Relaxed point defects in GaAl3P4 (P-43m)

Each is one defect in a periodic cell, named by the atoms that it adds and removes. Nearby atoms may have rearranged, and its site needn't be the most stable one. Unless it was free, the lattice is the bulk crystal's, which may come from another functional.

Cu in place of one Ga atom (Al18CuGa5P24, charge -2), relaxed in r2SCAN:
48
Lattice="-5.4738 -5.4738 5.4738 -5.4738 5.4738 5.4738 -5.4738 0 -10.9475" pbc="T T T"
P -6.843 1.368 -6.855
Ga -5.476 0.003 -5.49
Al -8.243 2.761 -5.53
Al -8.249 -2.768 -5.441
P -9.619 -4.139 -4.144
P -6.844 -1.366 -4.107
P -9.581 1.381 -4.109
P -12.27 4.139 -4.146
Al -10.917 -2.768 -2.777
Al -10.998 2.759 -2.764
Al -5.47 -2.723 -2.73
Al -8.218 0.011 -2.747
Al -2.697 0.047 -2.706
P -6.844 -4.102 -1.368
P -9.584 -1.364 -1.375
P -4.085 -1.368 -1.37
P -12.33 1.367 -1.368
P -6.842 1.375 -1.373
P -9.576 4.105 -1.385
Al -8.209 -2.723 -0.002
Ga -10.963 0.003 -0.006
Ga -5.454 0.005 -0.002
Al -8.21 2.754 -0.003
P -9.576 -4.103 1.364
P -12.333 -1.368 1.364
P -6.833 -1.362 1.367
P -9.578 1.375 1.367
P -4.088 1.367 1.364
P -6.842 4.104 1.378
Al -10.95 -2.724 2.724
Al -13.72 0.048 2.699
Al -8.2 0.01 2.74
Al -2.7 -0.048 2.701
Al -5.501 -2.768 2.769
Al -5.421 2.759 2.759
P -6.799 -4.137 4.137
P -9.574 -1.367 4.1
P -4.099 -1.371 4.099
P -6.838 1.38 4.103
P -4.147 4.138 4.138
Al -8.169 -2.768 5.434
Ga -10.943 0.002 5.482
Ga -5.473 -0.013 5.471
Al -8.175 2.761 5.523
Cu -5.472 5.47 5.47
P -6.846 -1.371 6.843
P -9.575 1.368 6.847
Al -8.244 -0.047 8.24

Cu in place of one Ga atom (Al18CuGa5P24, atomic moments summing to 1.2 μB), loosely relaxed in r2SCAN:
48
Lattice="-5.4738 -5.4738 5.4738 -5.4738 5.4738 5.4738 -5.4738 0 -10.9475" pbc="T T T"
P -6.842 1.367 -6.842
Al -8.21 -2.755 -5.498
Ga -5.469 -0.008 -5.476
Al -8.201 2.763 -5.492
P -9.6 -4.152 -4.167
P -6.856 -1.376 -4.115
P -9.575 1.394 -4.122
Al -10.957 -2.771 -2.774
Al -13.657 -0.001 -2.756
Al -8.216 0.01 -2.753
Al -10.947 2.786 -2.779
Al -5.479 -2.737 -2.746
Al -2.736 -0.007 -2.714
P -6.852 -4.104 -1.383
P -9.572 -1.387 -1.4
P -4.123 -1.372 -1.369
P -15.018 -1.296 -1.355
P -12.296 1.385 -1.401
P -6.846 1.367 -1.368
P -9.569 4.111 -1.38
Al -8.21 -2.737 -0.003
Ga -10.936 0.002 -0.024
Ga -5.481 -0.002 0.016
Al -8.208 2.743 -0.002
P -9.569 -4.105 1.377
P -12.296 -1.368 1.361
P -6.845 -1.389 1.394
P -1.396 -1.288 1.35
P -9.571 1.369 1.364
P -4.125 1.385 1.392
P -6.847 4.114 1.376
Al -10.941 -2.736 2.739
Al -13.684 -0.009 2.708
Al -8.202 0.011 2.747
Al -2.76 0.005 2.749
Al -5.463 -2.773 2.77
Al -5.467 2.786 2.772
P -9.566 -1.372 4.107
P -4.111 -1.37 4.111
P -6.843 1.396 4.115
P -6.831 -4.148 4.168
Al -8.214 -2.749 5.49
Ga -10.948 -0.005 5.469
Ga -5.472 0.009 5.47
Al -8.212 2.766 5.484
Cu -5.47 5.392 5.46
P -6.831 -1.369 6.828
P -9.574 1.369 6.84

Cu in place of one Ga atom (Al18CuGa5P24, charge +2, atomic moments summing to 1.1 μB), relaxed in r2SCAN:
48
Lattice="-5.4738 -5.4738 5.4738 -5.4738 5.4738 5.4738 -5.4738 0 -10.9475" pbc="T T T"
P -6.867 1.383 -6.826
Al -8.204 -2.766 -5.508
Ga -5.491 -0.012 -5.47
Al -8.21 2.784 -5.441
P -9.583 -4.203 -4.116
P -12.3 -1.39 -4.119
P -6.868 -1.389 -4.111
P -9.579 1.39 -4.12
P -4.118 1.37 -4.115
Al -13.637 0.029 -2.779
Al -8.213 0.003 -2.751
Al -2.779 -0.032 -2.775
Al -10.899 2.788 -2.759
Al -10.969 -2.771 -2.743
Al -5.467 2.726 -2.73
P -9.562 -1.391 -1.397
P -4.137 -1.356 -1.376
P -15.052 -1.266 -1.353
P -12.29 1.388 -1.405
P -6.849 1.364 -1.372
P -9.571 4.121 -1.356
Al -8.211 -2.752 -0.003
Ga -10.917 0 -0.023
Ga -5.499 -0.002 0.016
Al -8.207 2.728 -0.004
P -6.844 4.127 1.349
P -12.28 -1.352 1.368
P -6.853 -1.395 1.39
P -1.375 -1.267 1.357
P -9.564 1.369 1.369
P -4.132 1.388 1.398
Al -5.453 -2.772 2.737
Al -8.203 0.001 2.742
Al -10.953 2.724 2.722
Al -5.516 2.788 2.748
Al -13.637 -0.032 2.766
Al -2.78 0.034 2.772
P -6.848 -4.201 4.12
P -9.551 -1.388 4.101
P -4.121 -1.393 4.114
P -12.304 1.374 4.107
P -6.839 1.391 4.113
Al -8.203 2.786 5.433
Cu -5.473 -5.46 5.47
Al -8.215 -2.764 5.5
Ga -10.922 -0.008 5.456
Ga -5.473 0.012 5.471
P -9.553 1.382 6.826

Cu in place of one Ga atom (Al18CuGa5P24, charge +4), relaxed in r2SCAN:
48
Lattice="-5.4738 -5.4738 5.4738 -5.4738 5.4738 5.4738 -5.4738 0 -10.9475" pbc="T T T"
P -6.857 1.376 -6.832
Al -8.18 -2.74 -5.517
Ga -5.479 -0.017 -5.471
Al -8.196 2.76 -5.427
P -9.562 -4.204 -4.146
P -12.301 -1.384 -4.11
P -6.857 -1.368 -4.11
P -9.577 1.383 -4.115
Al -13.638 0.042 -2.764
Al -2.794 -0.04 -2.776
Al -10.884 2.79 -2.766
Al -10.972 -2.77 -2.744
Al -8.204 -0.003 -2.739
Al -5.463 2.712 -2.725
P -6.827 -4.094 -1.368
P -9.552 -1.394 -1.396
P -4.147 -1.35 -1.37
P -12.28 1.397 -1.4
P -6.849 1.377 -1.364
P -9.569 4.131 -1.361
P -15.057 -1.269 -1.313
Al -8.209 -2.766 -0.005
Ga -10.914 -0.012 -0.033
Ga -5.507 -0.007 0.023
Al -8.208 2.73 -0.006
P -1.376 -1.28 1.319
P -9.593 -4.096 1.357
P -6.857 -1.397 1.386
P -12.269 -1.349 1.364
P -9.561 1.38 1.363
P -4.14 1.398 1.401
P -6.847 4.136 1.353
Al -5.449 -2.768 2.734
Al -8.211 -0.013 2.727
Al -10.958 2.714 2.715
Al -13.623 -0.045 2.767
Al -2.777 0.039 2.76
Al -5.539 2.791 2.759
P -6.858 -4.204 4.142
P -9.56 -1.377 4.098
P -4.12 -1.39 4.108
P -6.846 1.38 4.11
Al -8.222 2.76 5.421
Cu -5.478 -5.436 5.475
Al -8.234 -2.743 5.513
Ga -10.929 -0.016 5.455
Ga -5.472 0.006 5.47
P -9.566 1.372 6.833

Cu in place of one Ga atom (Al18CuGa5P24, charge -1, atomic moments summing to 0.6 μB), relaxed in r2SCAN:
48
Lattice="-5.4738 -5.4738 5.4738 -5.4738 5.4738 5.4738 -5.4738 0 -10.9475" pbc="T T T"
P -6.872 1.381 -6.842
Al -8.242 -2.792 -5.457
Ga -5.5 -0.001 -5.493
Al -8.24 2.792 -5.501
P -9.592 -4.187 -4.11
P -6.861 -1.382 -4.113
P -9.59 1.396 -4.116
P -4.122 1.365 -4.123
Al -10.928 -2.79 -2.764
Al -13.667 -0.026 -2.751
Al -8.225 0.009 -2.757
Al -10.972 2.79 -2.765
Al -5.481 -2.736 -2.736
Al -2.745 0.017 -2.749
P -9.58 -1.377 -1.386
P -4.109 -1.367 -1.382
P -12.309 1.376 -1.388
P -6.848 1.365 -1.377
P -9.575 4.107 -1.367
Al -8.213 -2.733 0
Cu -16.413 -0.002 -0.002
Ga -10.948 -0.001 -0.011
Ga -5.474 -0.005 0.005
Al -8.211 2.738 -0.003
P -12.317 -1.362 1.376
P -6.842 -1.38 1.384
P -1.365 -1.28 1.357
P -9.575 1.366 1.372
P -4.118 1.373 1.383
P -6.849 4.108 1.363
Al -10.944 -2.733 2.731
Al -13.68 0.021 2.746
Al -2.756 -0.02 2.746
Al -5.492 -2.795 2.764
Al -8.2 0.007 2.752
Al -5.449 2.788 2.757
P -6.837 -4.194 4.115
P -9.562 -1.384 4.111
P -4.118 -1.397 4.112
P -12.304 1.369 4.121
P -6.835 1.394 4.109
Al -8.183 -2.793 5.457
Ga -10.926 0 5.485
Ga -5.474 -0.009 5.47
Al -8.184 2.789 5.492
P -6.828 -1.395 6.829
P -9.551 1.379 6.839
P -9.588 -1.286 9.58

Cu in place of one Ga atom (Al18CuGa5P24, charge +1, atomic moments summing to 1.7 μB), loosely relaxed in r2SCAN:
48
Lattice="-5.4738 -5.4738 5.4738 -5.4738 5.4738 5.4738 -5.4738 0 -10.9475" pbc="T T T"
P -6.847 1.377 -6.835
Al -8.208 -2.736 -5.5
Ga -5.472 -0.006 -5.468
Al -8.215 2.751 -5.454
P -9.6 -4.135 -4.138
P -6.853 -1.377 -4.108
P -9.573 1.369 -4.108
Al -10.918 2.753 -2.751
Al -10.967 -2.742 -2.746
Al -8.204 0 -2.739
Al -2.738 -0.014 -2.737
Al -5.47 2.733 -2.735
P -6.845 -4.1 -1.38
P -9.568 -1.382 -1.387
P -4.114 -1.366 -1.373
P -12.307 1.381 -1.384
P -6.842 1.37 -1.368
P -9.574 4.113 -1.369
P -15.076 -1.33 -1.342
Al -8.209 -2.742 -0.004
Ga -10.936 -0.005 -0.014
Ga -5.482 -0.004 0.005
Cu 0 0.001 0
Al -8.209 2.737 -0.004
P -1.35 -1.336 1.341
P -9.572 -4.101 1.372
P -12.303 -1.365 1.366
P -6.847 -1.382 1.379
P -9.574 1.371 1.362
P -4.113 1.382 1.38
P -6.844 4.114 1.362
Al -5.451 -2.741 2.738
Al -13.679 -0.015 2.73
Al -8.213 -0.002 2.731
Al -2.734 0.023 2.733
Al -10.949 2.733 2.727
Al -5.503 2.753 2.744
P -6.817 -4.134 4.131
P -9.565 -1.379 4.1
P -4.098 -1.365 4.095
P -6.847 1.367 4.103
Al -8.204 2.75 5.448
Al -8.208 -2.738 5.494
Ga -10.944 -0.007 5.459
Ga -5.472 0.005 5.47
P -6.846 -1.362 6.848
P -9.575 1.375 6.832
Al -8.21 0.025 8.207

Cu in place of one Ga atom (Al18CuGa5P24, charge +3, atomic moments summing to 0.6 μB), loosely relaxed in r2SCAN:
48
Lattice="-5.4738 -5.4738 5.4738 -5.4738 5.4738 5.4738 -5.4738 0 -10.9475" pbc="T T T"
P -6.861 1.383 -6.828
Al -8.197 -2.761 -5.515
Ga -5.485 -0.018 -5.471
Al -8.198 2.773 -5.439
P -9.586 -4.195 -4.138
P -12.298 -1.383 -4.118
P -6.866 -1.38 -4.114
P -9.58 1.396 -4.123
Al -13.633 0.03 -2.783
Al -8.211 0.002 -2.75
Al -2.779 -0.042 -2.768
Al -10.898 2.786 -2.762
Al -10.972 -2.775 -2.748
Al -5.467 2.721 -2.728
P -6.834 -4.095 -1.37
P -9.56 -1.387 -1.398
P -4.142 -1.353 -1.375
P -12.29 1.392 -1.407
P -6.846 1.369 -1.368
P -9.57 4.124 -1.359
P -15.039 -1.258 -1.347
Al -8.211 -2.755 -0.003
Ga -10.919 -0.002 -0.03
Ga -5.497 -0.004 0.022
Al -8.207 2.725 -0.004
P -1.386 -1.259 1.349
P -9.588 -4.099 1.363
P -6.852 -1.391 1.393
P -12.276 -1.348 1.367
P -9.566 1.373 1.366
P -4.132 1.393 1.403
P -6.844 4.13 1.352
Al -5.449 -2.776 2.742
Al -8.205 -0.002 2.741
Al -10.955 2.721 2.72
Al -13.639 -0.042 2.76
Al -2.782 0.034 2.775
Al -5.52 2.784 2.751
P -6.844 -4.195 4.141
P -9.554 -1.38 4.103
P -4.122 -1.387 4.114
P -6.84 1.396 4.116
Al -8.215 2.775 5.432
Al -8.222 -2.76 5.507
Ga -10.927 -0.014 5.456
Ga -5.473 0.005 5.47
Cu -5.471 5.458 5.468
P -9.56 1.382 6.829
